Relaxed structures from a DFT study of an O vacancy near the interface of HfO2/SiO2 on Si(001)

They can include metastable forms and reference structures, such as a clean host or a free molecule. Learned potentials proposed many of the starting structures, and made any amorphous part.

A periodic cell (H4Hf33O129Si122, charge +1, net moment 1 μB), relaxed in r2SCAN:
288
Lattice="10.8885 0 0 0 10.8885 0 1.0762 -0.3654 37.9438" pbc="T T T"
O 2.862 2.728 0.103
O 8.323 8.096 0.179
Si 4.035 3.858 0.288
Si 9.459 9.257 0.295
Si 1.605 1.726 0.4
Si 2.014 7.048 0.381
Si 4.113 9.383 0.408
Si 7.202 6.959 0.495
Si 7.511 1.788 0.589
Si 9.182 3.565 0.597
Si 0.248 8.135 1.547
Si 2.835 0.047 1.599
Si 8.483 0.009 1.73
Si 5.672 2.778 1.653
Si 3.031 5.457 1.722
Si 5.637 8.187 1.735
Si 0.11 2.754 1.834
Si 8.314 5.374 1.787
Si 4.272 1.37 2.97
Si 9.788 6.78 2.994
Si 1.54 9.526 2.988
Si 7.034 9.558 3.049
Si 1.562 4.146 3.063
Si 4.351 6.795 3.124
Si 9.796 1.289 3.187
Si 6.932 4.097 3.152
Si 5.629 0.017 4.377
Si 2.93 2.728 4.369
Si 8.355 2.698 4.427
Si 0.217 5.477 4.434
Si 2.919 8.181 4.374
Si 8.408 8.152 4.365
Si 5.652 5.457 4.528
Si 0.267 10.827 4.484
Si 1.612 1.359 5.782
Si 6.987 1.354 5.767
Si 4.257 4.069 5.791
Si 9.735 4.078 5.766
Si 1.575 6.837 5.767
Si 7.063 6.823 5.799
Si 4.287 9.53 5.754
Si 9.743 9.487 5.783
Si 8.369 -0.011 7.094
Si 0.214 2.714 7.118
Si 5.641 2.715 7.126
Si 2.916 5.463 7.118
Si 5.664 8.178 7.125
Si 2.955 0.002 7.152
Si 8.396 5.434 7.155
Si 0.214 8.148 7.151
Si 9.72 1.347 8.465
Si 4.32 1.36 8.511
Si 1.565 4.103 8.466
Si 7.001 4.065 8.488
Si 4.297 6.797 8.482
Si 9.753 6.793 8.52
Si 1.576 9.514 8.495
Si 7.034 9.538 8.478
Si 11.06 -0.033 9.821
Si 8.347 2.687 9.843
Si 2.953 2.77 9.807
Si 5.649 5.43 9.848
Si 8.376 8.173 9.845
Si 5.702 0.001 9.853
Si 11.106 5.424 9.864
Si 2.957 8.163 9.855
Si 1.566 1.376 11.058
Si 4.309 4.08 11.247
Si 9.691 4.068 11.174
Si 1.588 6.794 11.208
Si 7 6.816 11.183
Si 4.37 9.515 11.195
Si 7.026 1.331 11.277
Si 9.704 9.521 11.25
Si 2.986 0.089 12.375
Si 11.058 2.641 12.426
Si 8.353 5.472 12.527
Si 5.662 2.704 12.629
Si 2.961 5.476 12.594
Si 5.703 8.147 12.626
Si 11.107 8.154 12.555
Si 8.329 -0.066 12.692
Si 1.52 4.018 13.722
Si 1.686 9.589 13.683
Si 4.279 1.299 13.941
Si 9.781 1.304 13.919
Si 7.011 4.129 13.937
Si 9.737 6.799 13.923
Si 4.28 6.853 14.025
Si 7.014 9.45 14.167
Si 0.562 0.133 15.117
Si 2.597 2.482 15.076
Si 8.691 2.988 15.106
Si 10.919 5.162 15.081
Si 3.303 8.713 15.125
Si 5.09 10.364 15.224
Si 5.863 5.695 15.319
Si 8.241 7.789 15.476
O 1.561 1.331 15.623
O 9.801 4.076 15.663
O 7.047 6.721 15.783
H 0.757 5.781 16.215
O 7.978 2.286 16.393
O 2.98 3.334 16.414
O 11.183 10.114 16.473
H 5.331 -0.122 16.64
O 2.491 8.499 16.565
O 5.192 5.239 16.739
O 8.92 7.967 16.985
Si 1.3 9.219 17.399
Si 7.81 2.636 17.951
Si 2.523 3.363 17.96
O 11.292 8.098 18.142
O 6.415 3.423 18.178
O 1.019 3.974 18.151
Si 5.284 4.579 18.199
O 9.978 5.819 18.245
Si 9.833 7.423 18.209
O 9.183 3.35 18.44
O 2.526 1.855 18.518
O 2.009 10.139 18.523
O 7.57 1.238 18.701
O 3.776 4.15 18.667
Si 10.435 4.345 18.768
O 5.855 5.59 19.348
Si 1.907 0.63 19.365
O 9.168 7.861 19.668
O 6.498 9.961 19.78
Si 7.366 0.419 20.042
O 10.594 4.316 20.372
O 8.917 0.048 20.499
O 2.826 0.495 20.706
Si 6.266 5.229 20.881
O 3.899 8.243 21.145
Hf 5.786 8.715 21.11
O 7.723 4.624 21.172
O 6.744 1.214 21.31
Si 9.138 7.975 21.254
O 5.14 4.199 21.479
O 3.043 5.828 21.596
O 6.187 6.699 21.605
Si 9.578 -0.17 21.923
O 7.74 8.522 21.923
O 10.116 9.131 21.914
Hf 9.561 4.448 22.009
O 2.699 3.236 22.138
O 9.365 6.641 22.129
Si 2.985 7.356 22.133
O 1.487 7.907 22.138
Si 3.719 4.484 22.152
O 11.038 0.379 22.377
Hf 2.858 1.17 22.516
O 5.484 9.953 22.637
O 9.412 2.723 22.977
O 8.629 0.189 23.198
Hf 6.625 0.736 23.22
O 11.231 4.916 23.232
Hf 7.512 6.893 23.407
Hf 0.863 9.335 23.354
O 2.692 10.145 23.428
O 4.578 1.519 23.477
O 6.329 5.261 23.743
O 3.564 7.434 23.727
O 1.457 1.883 23.759
O 3.726 4.697 23.815
O 8.74 5.161 24.019
Hf 10.432 1.543 24.179
Hf 1.772 3.888 24.236
O 5.957 7.811 24.389
Hf 4.491 9.461 24.419
O 6.804 2.234 24.56
Hf 10.436 6.15 24.732
O 8.837 7.642 24.797
O 0.704 7.881 24.759
Hf 4.918 6.067 24.924
O 10.834 10.52 24.893
Hf 7.375 4.042 25.063
O 6.223 10.507 25.078
O 11.025 3.122 25.396
Hf 4.605 2.211 25.484
O 1.374 5.503 25.522
O 3.821 0.198 25.643
O 2.78 2.937 25.846
O 5.462 4.099 25.888
O 3.637 8.639 26.148
O 6.892 6.081 26.221
Hf 2.083 7.275 26.243
O 3.727 6.049 26.546
O 9.804 5.985 26.611
O 8.555 9.833 26.653
Hf 8.353 7.627 26.773
O 9.931 1.434 26.945
Hf 10.489 10.378 26.901
O 7.879 3.601 26.971
O 1.53 0.709 27.087
O 1.282 9.078 27.091
Hf 6.665 10.548 27.058
O 5.376 1.48 27.169
Hf 1.021 2.636 27.21
Hf 3.015 10.271 27.263
O 6.594 8.551 27.467
Hf 6.584 4.958 27.923
O 9.957 7.952 28.028
O 10.415 3.861 28.229
O 1.862 6.818 28.222
O 2.339 3.672 28.344
Hf 8.921 2.427 28.401
O 7.39 0.95 28.488
Hf 3.383 5.396 28.53
O 4.94 3.861 28.551
O 8.042 6.175 28.603
O 4.896 10.097 28.593
Hf 9.971 5.794 28.771
O 5.2 6.383 28.861
O 10.494 10.359 28.974
Hf 5.711 2.123 29.095
Hf 11.562 8.503 29.157
Hf 5.754 8.228 29.28
O 2.419 9.725 29.253
O 0.923 1.852 29.425
O 7.36 3.486 29.411
O 3.913 1.449 29.811
O 10.967 6.878 30.189
O 9.288 1.905 30.338
Hf 2.395 2.887 30.259
O 7.367 8.334 30.314
O 2.898 5.038 30.397
Hf 3.63 10.415 30.54
Hf 10.849 0.493 30.681
O 9.568 4.638 30.754
O 4.623 8.71 30.907
O 11.482 9.337 31.051
O 5.879 2.554 31.235
Hf 7.951 3.248 31.452
O 2.037 0.85 31.554
O 1.082 3.635 31.678
Si 7.658 8.448 31.901
Si 10.603 4.452 31.973
O 3.519 3.331 32.102
O 7.092 4.963 32.063
O 2.429 7.205 32.187
O 9.076 7.812 32.24
Hf 11.053 7.804 32.257
O 7.46 10.001 32.286
O 9.87 0.218 32.407
Si 4.883 2.589 32.527
Hf 2.543 5.169 32.481
O 7.739 1.731 32.691
O 11.264 5.752 32.662
O 6.448 7.617 32.709
O 3.174 9.828 32.654
O 4.325 1.07 32.838
O 4.721 5.939 32.917
Si 8.368 0.282 32.984
Si 2.789 0.477 32.993
Hf 4.053 7.95 32.96
O 9.745 3.556 33.061
Si 6.378 5.962 33.078
O 5.459 3.313 33.863
O 11.161 8.729 33.981
O 1.939 0.803 34.278
O 2.463 5.214 34.429
O 7.168 5.883 34.497
O 8.176 0.04 34.586
Si 9.962 3.415 34.738
O 3.413 7.63 34.794
O 11.5 2.882 35.051
O 8.779 2.475 35.263
O 3.479 2.557 35.3
O 9.6 4.898 35.254
O 9.258 7.453 35.264
Si 1.953 1.966 35.436
Si 5.104 2.815 35.4
Si 10.742 8.137 35.419
Si 8.465 6.057 35.482
Si 2.45 6.462 35.458
Si 7.776 1.23 35.604
O 6.169 1.576 35.561
O 11.829 6.98 35.732
O 5.428 3.835 36.623
O 10.809 9.225 36.64
O 1.87 1.258 36.884
O 2.886 5.893 36.907
O 7.847 5.979 36.975
O 8.139 0.766 37.09
H 5.837 9.581 37.136
H 10.722 3.61 37.198
O 4.1 7.887 37.872

A periodic cell (H4Hf33O129Si122, charge +1, net moment 1 μB), relaxed in r2SCAN:
288
Lattice="10.8885 0 0 0 10.8885 0 1.0762 -0.3654 37.9438" pbc="T T T"
O 2.826 2.764 0.162
O 8.283 8.138 0.215
Si 4.015 3.878 0.277
Si 1.997 7.062 0.35
Si 9.443 9.277 0.26
Si 1.576 1.747 0.404
Si 4.084 9.419 0.398
Si 7.178 6.978 0.478
Si 7.492 1.813 0.573
Si 9.16 3.601 0.588
Si 0.226 8.156 1.537
Si 2.811 0.077 1.612
Si 8.47 0.039 1.721
Si 5.653 2.805 1.656
Si 3.012 5.489 1.721
Si 5.609 8.217 1.726
Si 0.078 2.788 1.839
Si 8.29 5.404 1.794
Si 4.244 1.41 2.97
Si 9.758 6.82 2.987
Si 1.502 9.559 2.982
Si 7.004 9.598 3.031
Si 1.532 4.187 3.053
Si 4.315 6.84 3.118
Si 9.76 1.329 3.187
Si 6.899 4.136 3.151
Si 5.601 0.058 4.378
Si 8.32 2.741 4.438
Si 2.897 2.772 4.374
Si 0.184 5.518 4.436
Si 2.882 8.226 4.382
Si 8.373 8.197 4.365
Si 0.231 -0.021 4.485
Si 5.615 5.502 4.529
Si 1.569 1.409 5.779
Si 6.946 1.402 5.771
Si 4.215 4.122 5.792
Si 9.697 4.131 5.768
Si 1.531 6.885 5.769
Si 7.021 6.874 5.796
Si 9.7 9.539 5.782
Si 4.248 9.584 5.753
Si 8.325 0.04 7.108
Si 5.599 2.77 7.135
Si 11.063 2.768 7.129
Si 2.872 5.516 7.129
Si 5.621 8.232 7.134
Si 2.913 0.058 7.159
Si 8.354 5.49 7.163
Si 11.055 8.202 7.158
Si 4.27 1.425 8.515
Si 9.669 1.412 8.47
Si 6.952 4.131 8.492
Si 1.517 4.164 8.477
Si 4.247 6.859 8.486
Si 9.698 6.859 8.528
Si 1.526 9.575 8.494
Si 6.983 9.595 8.488
Si 11.008 0.031 9.828
Si 2.911 2.84 9.828
Si 5.646 0.066 9.865
Si 8.297 2.759 9.858
Si 5.599 5.498 9.864
Si 11.055 5.496 9.876
Si 2.901 8.226 9.865
Si 8.315 8.23 9.873
Si 1.515 1.442 11.056
Si 9.63 4.158 11.184
Si 1.531 6.866 11.222
Si 6.927 6.883 11.217
Si 4.31 9.578 11.199
Si 6.963 1.409 11.279
Si 4.26 4.164 11.27
Si 9.648 9.593 11.255
Si 2.925 0.152 12.389
Si 11.015 2.73 12.417
Si 8.286 5.544 12.575
Si 2.913 5.569 12.626
Si 11.043 8.226 12.575
Si 8.261 0.011 12.689
Si 5.615 2.787 12.656
Si 5.617 8.222 12.666
Si 1.464 4.107 13.723
Si 1.618 9.664 13.697
Si 4.21 1.383 13.937
Si 9.714 1.405 13.871
Si 6.948 4.201 13.996
Si 9.649 6.908 13.952
Si 4.184 6.963 14.099
Si 6.932 9.548 14.167
Si 0.46 0.231 15.088
Si 2.529 2.559 15.09
Si 8.668 3.058 15.142
Si 10.874 5.278 15.071
Si 3.207 8.865 15.223
Si 5.031 10.481 15.248
Si 5.785 5.781 15.372
Si 8.143 7.924 15.516
O 1.48 1.406 15.589
O 9.784 4.163 15.638
O 6.974 6.819 15.775
H 0.755 5.937 16.146
O 8.079 2.285 16.436
O 2.954 3.355 16.432
O 11.005 10.22 16.41
H 5.308 0.018 16.649
O 2.406 8.804 16.674
O 5.128 5.325 16.782
O 8.745 8.203 17.019
Si 1.104 9.423 17.451
Si 7.855 2.705 17.988
O 6.406 3.434 18.036
Si 2.424 3.511 17.961
O 0.991 4.299 17.976
O 9.802 5.983 17.974
O 11.144 8.222 18.099
Si 5.274 4.578 18.213
Si 9.673 7.576 18.216
O 9.214 3.497 18.428
O 2.096 2.076 18.576
Si 10.399 4.614 18.618
O 1.568 10.419 18.611
O 3.758 4.149 18.666
O 7.673 1.368 18.824
O 5.907 5.521 19.364
Si 1.702 0.851 19.541
O 9.077 7.843 19.713
O 6.921 9.996 19.879
Si 7.732 0.489 20.167
O 10.656 4.79 20.188
O 9.345 0.29 20.446
O 2.904 0.623 20.587
Si 6.4 5.158 20.881
Si 10.678 1.036 20.991
O 7.847 4.479 21.074
O 4.184 8.192 21.099
Hf 6.063 8.752 21.14
Si 9.274 8.002 21.325
O 7.087 1.21 21.451
O 5.308 4.118 21.517
O 3.295 5.77 21.555
O 6.424 6.651 21.557
Hf 9.72 4.439 21.838
O 10.385 8.979 21.826
O 10.228 2.391 21.893
O 1.746 7.826 22.033
O 2.812 3.193 22.11
O 9.382 6.561 22.11
Si 3.24 7.308 22.068
O 7.901 8.539 22.087
Si 3.868 4.404 22.167
O 11.442 0.285 22.274
Hf 2.965 1.038 22.511
O 5.652 9.952 22.645
O 11.302 4.791 23.155
Hf 0.911 9.193 23.173
O 2.841 10.023 23.343
Hf 6.766 0.78 23.354
Hf 7.588 6.841 23.395
O 4.645 1.421 23.497
O 3.747 7.369 23.678
O 1.718 1.807 23.819
O 3.831 4.62 23.835
O 6.387 5.247 23.777
O 8.665 0.978 23.86
O 8.84 4.873 23.919
Hf 10.564 1.372 23.966
Hf 1.873 3.791 24.178
O 6.073 7.793 24.415
Hf 4.574 9.441 24.372
O 6.588 2.385 24.596
O 0.733 7.744 24.644
Hf 10.474 5.995 24.689
O 8.914 7.482 24.794
O 10.976 10.492 24.814
Hf 4.982 6.066 24.955
Hf 7.404 4.055 25.141
O 6.299 10.492 25.113
O 11.017 2.971 25.251
Hf 4.63 2.197 25.498
O 1.385 5.395 25.5
O 3.881 0.17 25.644
O 2.793 2.954 25.881
O 5.475 4.139 26.041
O 3.628 8.59 26.072
O 6.944 6.029 26.246
Hf 2.066 7.219 26.181
O 3.712 6.036 26.529
O 9.813 5.868 26.584
O 8.631 9.751 26.633
Hf 8.395 7.541 26.759
Hf 10.546 10.374 26.828
O 10.007 1.398 27.046
O 7.894 3.533 27.028
O 1.273 9.017 27.038
O 1.578 0.673 27.082
Hf 1.011 2.596 27.113
Hf 6.744 10.495 27.064
O 5.422 1.45 27.182
Hf 3.043 10.204 27.209
O 6.649 8.502 27.475
Hf 6.555 4.879 27.955
O 9.971 7.818 28.033
O 10.449 3.802 28.222
O 1.813 6.736 28.172
O 2.309 3.608 28.343
Hf 8.948 2.387 28.425
O 7.43 0.886 28.514
Hf 3.353 5.331 28.485
O 4.916 3.79 28.642
O 8.055 6.088 28.61
O 4.906 10.033 28.581
Hf 9.988 5.733 28.751
O 5.181 6.337 28.835
O 10.515 10.267 28.937
Hf 5.722 2.04 29.106
Hf 11.571 8.435 29.113
O 2.44 9.625 29.196
Hf 5.758 8.177 29.256
O 7.349 3.419 29.447
O 0.935 1.769 29.468
O 3.924 1.369 29.838
Hf 2.407 2.827 30.234
O 10.977 6.829 30.202
O 7.361 8.3 30.318
O 9.291 1.839 30.372
O 2.874 5.021 30.377
Hf 3.595 10.335 30.516
Hf 10.848 0.413 30.65
O 9.582 4.565 30.761
O 4.624 8.653 30.905
O 11.535 9.281 31.027
O 5.909 2.459 31.273
Hf 7.962 3.182 31.455
O 2.057 0.78 31.573
O 1.11 3.583 31.687
Si 7.663 8.411 31.898
Si 10.627 4.396 31.968
O 3.55 3.303 32.074
O 7.114 4.905 32.084
O 2.442 7.165 32.184
Hf 11.062 7.747 32.206
O 9.083 7.78 32.243
O 7.458 9.957 32.319
O 9.888 0.131 32.41
Hf 2.558 5.127 32.444
Si 4.892 2.547 32.534
O 7.782 1.692 32.748
O 11.276 5.703 32.66
O 6.459 7.57 32.711
O 3.216 9.786 32.683
O 4.324 1.061 32.933
O 4.733 5.891 32.916
Hf 4.074 7.908 32.931
Si 8.395 0.227 32.995
Si 2.807 0.43 33.006
O 9.776 3.514 33.08
Si 6.387 5.915 33.071
O 5.456 3.3 33.87
O 11.189 8.669 33.959
O 1.946 0.765 34.296
O 2.464 5.181 34.42
O 7.171 5.851 34.506
O 8.204 0 34.612
Si 9.974 3.39 34.737
O 3.434 7.601 34.793
O 11.507 2.858 35.089
O 3.483 2.529 35.347
O 8.801 2.453 35.303
O 9.605 4.867 35.277
O 9.272 7.425 35.284
Si 1.957 1.936 35.432
Si 5.106 2.794 35.389
Si 2.464 6.437 35.426
Si 10.764 8.103 35.391
Si 8.472 6.031 35.469
Si 7.786 1.21 35.591
O 6.179 1.566 35.576
O 11.851 6.963 35.768
O 5.421 3.819 36.627
O 10.804 9.208 36.617
O 1.86 1.244 36.901
O 2.907 5.884 36.899
O 7.849 5.974 36.977
O 8.117 0.759 37.103
H 5.804 9.626 37.131
H 10.729 3.671 37.211
O 4.066 7.926 37.883

A periodic cell (H4Hf33O129Si122, charge +1, net moment 1 μB), relaxed in r2SCAN:
288
Lattice="10.8885 0 0 0 10.8885 0 1.0762 -0.3654 37.9438" pbc="T T T"
O 2.833 2.705 0.159
O 8.291 8.081 0.229
Si 4.012 3.83 0.284
Si 9.44 9.229 0.279
Si 1.573 1.699 0.391
Si 1.991 7.009 0.351
Si 4.088 9.361 0.405
Si 7.175 6.929 0.485
Si 7.486 1.76 0.569
Si 9.156 3.541 0.593
Si 0.222 8.095 1.544
Si 2.803 0.019 1.604
Si 5.647 2.743 1.658
Si 2.998 5.427 1.724
Si 5.605 8.155 1.737
Si 8.454 10.87 1.726
Si 0.074 2.721 1.84
Si 8.282 5.341 1.794
Si 4.24 1.339 2.967
Si 9.756 6.749 2.987
Si 1.504 9.492 2.981
Si 7.002 9.529 3.04
Si 1.529 4.114 3.057
Si 4.312 6.768 3.119
Si 9.757 1.258 3.187
Si 6.897 4.065 3.153
Si 5.592 -0.018 4.38
Si 2.893 2.692 4.376
Si 8.316 2.665 4.438
Si 0.177 5.439 4.437
Si 2.877 8.15 4.38
Si 8.37 8.118 4.367
Si 5.608 5.423 4.53
Si 0.225 10.788 4.484
Si 1.566 1.322 5.779
Si 6.945 1.318 5.768
Si 4.216 4.035 5.794
Si 9.695 4.045 5.768
Si 1.531 6.801 5.766
Si 7.019 6.788 5.796
Si 4.246 9.498 5.753
Si 9.701 9.452 5.783
Si 8.322 -0.05 7.104
Si 5.598 2.678 7.137
Si 11.057 2.674 7.127
Si 2.865 5.423 7.126
Si 5.615 8.139 7.132
Si 2.906 -0.037 7.157
Si 8.349 5.397 7.162
Si 11.054 8.11 7.158
Si 4.268 1.324 8.51
Si 9.668 1.312 8.469
Si 6.958 4.028 8.496
Si 1.514 4.064 8.473
Si 4.246 6.756 8.482
Si 9.701 6.756 8.522
Si 1.524 9.476 8.498
Si 6.981 9.499 8.481
Si 11.004 -0.069 9.83
Si 2.904 2.731 9.82
Si 5.644 -0.035 9.858
Si 8.3 2.649 9.867
Si 5.594 5.386 9.858
Si 11.045 5.381 9.876
Si 2.897 8.116 9.862
Si 8.316 8.127 9.855
Si 1.511 1.34 11.063
Si 9.641 4.031 11.203
Si 1.528 6.743 11.213
Si 6.941 6.766 11.191
Si 4.311 9.469 11.185
Si 9.639 9.484 11.246
Si 6.959 1.299 11.284
Si 4.26 4.035 11.261
Si 2.925 0.039 12.376
Si 11.029 2.613 12.461
Si 11.028 8.102 12.549
Si 2.906 5.426 12.608
Si 8.269 5.414 12.565
Si 5.635 8.105 12.624
Si 8.254 -0.107 12.689
Si 5.605 2.664 12.668
Si 1.613 9.534 13.656
Si 1.497 3.981 13.782
Si 4.208 1.241 13.946
Si 9.703 1.272 13.894
Si 9.647 6.768 13.922
Si 6.93 4.088 14.01
Si 4.215 6.818 14.021
Si 6.926 9.411 14.156
Si 0.46 0.071 15.078
Si 2.546 2.398 15.144
Si 8.658 2.95 15.146
Si 10.876 5.166 15.079
Si 3.205 8.658 15.127
Si 5.007 10.31 15.239
Si 5.753 5.673 15.392
Si 8.141 7.771 15.476
O 1.457 1.26 15.571
O 9.776 4.056 15.63
O 6.962 6.691 15.812
H 0.73 5.84 16.162
O 11.082 10.053 16.416
O 8.044 2.222 16.453
O 2.353 8.403 16.527
O 2.975 3.04 16.563
H 5.271 10.716 16.648
O 4.988 5.278 16.777
O 8.829 8.067 16.938
Si 1.218 9.206 17.374
Si 7.819 2.716 17.983
O 6.427 3.539 18.002
O 1 4.125 17.986
O 9.9 5.894 18.016
Si 2.396 3.279 18.065
Si 5.198 4.564 18.229
Si 9.706 7.481 18.182
O 11.161 8.197 18.204
O 9.201 3.44 18.428
O 2.021 10.192 18.362
O 3.739 3.978 18.722
Si 10.433 4.491 18.665
O 7.497 1.417 18.833
O 1.945 1.899 18.779
O 5.781 5.578 19.355
Si 1.794 0.445 19.495
O 8.983 7.795 19.616
O 6.753 10.031 19.817
Si 7.62 0.486 20.121
O 9.236 0.209 20.238
O 10.7 4.632 20.229
O 2.899 0.424 20.663
Si 10.701 -0.143 20.762
Si 6.371 5.301 20.86
O 7.848 4.714 21.038
O 4.092 8.289 21.129
Si 9.247 8.096 21.186
Hf 5.973 8.837 21.158
O 10.497 9.147 21.316
O 7.117 1.174 21.474
O 5.31 4.256 21.54
O 6.399 6.803 21.537
O 3.235 5.865 21.572
Hf 9.695 4.571 21.904
O 7.95 8.705 21.993
O 2.85 3.258 22.067
O 9.496 6.801 22.127
Si 3.165 7.396 22.107
O 1.668 7.931 22.113
Si 3.857 4.509 22.169
O 11.223 0.312 22.256
Hf 2.977 1.177 22.5
O 9.767 2.738 22.507
O 5.613 10.018 22.684
O 11.337 4.993 23.178
Hf 0.935 9.35 23.285
Hf 6.832 0.781 23.392
Hf 7.618 6.984 23.391
O 2.771 10.135 23.403
O 4.631 1.501 23.516
O 1.602 1.887 23.694
O 6.398 5.372 23.745
O 3.71 7.463 23.705
O 3.802 4.71 23.829
Hf 10.425 1.517 23.895
O 8.816 5.146 23.928
O 8.664 0.618 23.968
Hf 1.82 3.869 24.173
O 6.07 7.887 24.402
Hf 4.556 9.532 24.419
O 6.688 2.445 24.548
Hf 10.497 6.143 24.71
O 0.763 7.866 24.696
O 8.92 7.652 24.805
O 11.041 10.549 24.836
Hf 4.986 6.15 24.934
Hf 7.415 4.162 25.101
O 6.249 10.553 25.159
O 11.01 3.068 25.257
Hf 4.649 2.272 25.482
O 1.392 5.481 25.536
O 3.846 0.254 25.657
O 2.793 2.99 25.827
O 5.494 4.203 25.97
O 3.658 8.671 26.119
O 6.94 6.12 26.236
Hf 2.101 7.291 26.217
O 3.745 6.101 26.535
O 9.803 5.967 26.587
O 8.637 9.831 26.672
Hf 8.4 7.636 26.772
Hf 10.566 10.462 26.804
O 10.004 1.481 27.042
O 7.901 3.622 26.997
O 1.576 0.755 27.106
Hf 1.003 2.674 27.099
O 1.294 9.095 27.069
Hf 6.758 10.565 27.091
O 5.436 1.518 27.167
Hf 3.042 10.294 27.242
O 6.646 8.574 27.491
Hf 6.571 4.959 27.934
O 9.975 7.887 28.055
O 10.45 3.887 28.219
O 1.85 6.817 28.196
O 2.322 3.667 28.322
Hf 8.951 2.473 28.419
O 7.432 0.971 28.527
Hf 3.368 5.39 28.489
O 4.928 3.862 28.588
O 8.05 6.162 28.615
O 4.923 10.114 28.624
Hf 9.982 5.811 28.76
O 5.189 6.394 28.847
O 10.526 10.338 28.936
Hf 5.722 2.119 29.091
Hf 11.575 8.512 29.128
O 2.444 9.713 29.233
Hf 5.764 8.229 29.272
O 7.348 3.499 29.434
O 0.914 1.852 29.466
O 3.92 1.448 29.815
Hf 2.399 2.884 30.223
O 10.985 6.888 30.207
O 7.369 8.322 30.328
O 9.285 1.909 30.365
O 2.884 5.059 30.374
Hf 3.64 10.406 30.52
Hf 10.847 0.477 30.643
O 9.574 4.627 30.769
O 4.63 8.696 30.917
O 11.511 9.339 31.04
O 5.902 2.524 31.258
Hf 7.958 3.234 31.448
O 2.06 0.83 31.556
O 1.105 3.641 31.684
Si 7.66 8.453 31.908
Si 10.619 4.446 31.974
O 3.54 3.345 32.077
O 7.11 4.955 32.083
O 2.434 7.209 32.186
Hf 11.056 7.797 32.212
O 9.079 7.827 32.264
O 7.449 10.006 32.294
O 9.879 0.192 32.399
Hf 2.548 5.169 32.438
Si 4.886 2.592 32.524
O 7.765 1.74 32.739
O 11.267 5.751 32.67
O 6.457 7.617 32.729
O 3.209 9.827 32.681
O 4.324 1.094 32.897
O 4.729 5.935 32.913
Hf 4.063 7.949 32.938
Si 8.384 0.276 32.974
Si 2.8 0.471 32.989
O 9.775 3.546 33.08
Si 6.381 5.96 33.073
O 5.448 3.324 33.873
O 11.183 8.694 33.98
O 1.938 0.797 34.279
O 2.464 5.19 34.411
O 7.161 5.875 34.509
O 8.198 0.022 34.588
Si 9.97 3.405 34.736
O 3.425 7.614 34.801
O 11.502 2.876 35.094
O 3.479 2.538 35.349
O 8.8 2.463 35.303
O 9.599 4.878 35.283
O 9.264 7.433 35.297
Si 1.951 1.951 35.428
Si 5.103 2.801 35.386
Si 2.46 6.44 35.424
Si 10.759 8.105 35.401
Si 8.463 6.038 35.472
Si 7.783 1.218 35.58
O 6.177 1.573 35.565
O 11.846 6.962 35.768
O 5.416 3.805 36.642
O 10.798 9.192 36.644
O 1.855 1.233 36.887
O 2.896 5.856 36.889
O 7.836 5.955 36.977
O 8.114 0.74 37.085
H 5.815 9.564 37.14
H 10.725 3.611 37.216
O 4.072 7.866 37.895
